Relaxed crystal structures

Ti2TcMn (Fm-3m), relaxed in PBEsol:
{"group": "Fm-3m", "cell": {"a": 6.018}, "sites": [["Ti", "8c", 0.25, 0.25, 0.25], ["Mn", "4a", 0, 0, 0], ["Tc", "4b", 0.5, 0.5, 0.5]]}

TcMnSi2 (P21), relaxed in PBEsol:
{"group": "P2_1", "cell": {"a": 4.633, "b": 4.607, "c": 4.624, "beta": 90.12}, "sites": [["Mn", "2a", 0.1361, 0.137, 0.8885], ["Tc", "2a", 0.3645, 0.8649, 0.3846], ["Si", "2a", 0.8564, 0.8446, 0.6005], ["Si", "2a", 0.6676, 0.1521, 0.0911]]}

TcMnRh2 (Pmma), relaxed in PBEsol:
{"group": "Pmma", "cell": {"a": 4.255, "b": 2.683, "c": 9.225}, "sites": [["Mn", "2e", 0.25, 0, 0.0838], ["Tc", "2e", 0.25, 0, 0.5844], ["Rh", "2f", 0.25, 0.5, 0.3312], ["Rh", "2f", 0.25, 0.5, 0.8414]]}

TcMnIr2 (Pmma), relaxed in PBEsol:
{"group": "Pmma", "cell": {"a": 4.271, "b": 2.696, "c": 9.24}, "sites": [["Mn", "2e", 0.25, 0, 0.083], ["Tc", "2e", 0.25, 0, 0.5842], ["Ir", "2f", 0.25, 0.5, 0.3299], ["Ir", "2f", 0.25, 0.5, 0.844]]}

TcMnIr2 (Pmma), relaxed in PBEsol:
{"group": "Pmma", "cell": {"a": 4.275, "b": 2.694, "c": 18.483}, "sites": [["Mn", "2e", 0.25, 0, 0.1621], ["Mn", "2e", 0.25, 0, 0.9208], ["Tc", "2e", 0.25, 0, 0.4127], ["Tc", "2e", 0.25, 0, 0.6713], ["Ir", "2f", 0.25, 0.5, 0.0425], ["Ir", "2f", 0.25, 0.5, 0.2857], ["Ir", "2f", 0.25, 0.5, 0.5436], ["Ir", "2f", 0.25, 0.5, 0.8009]]}
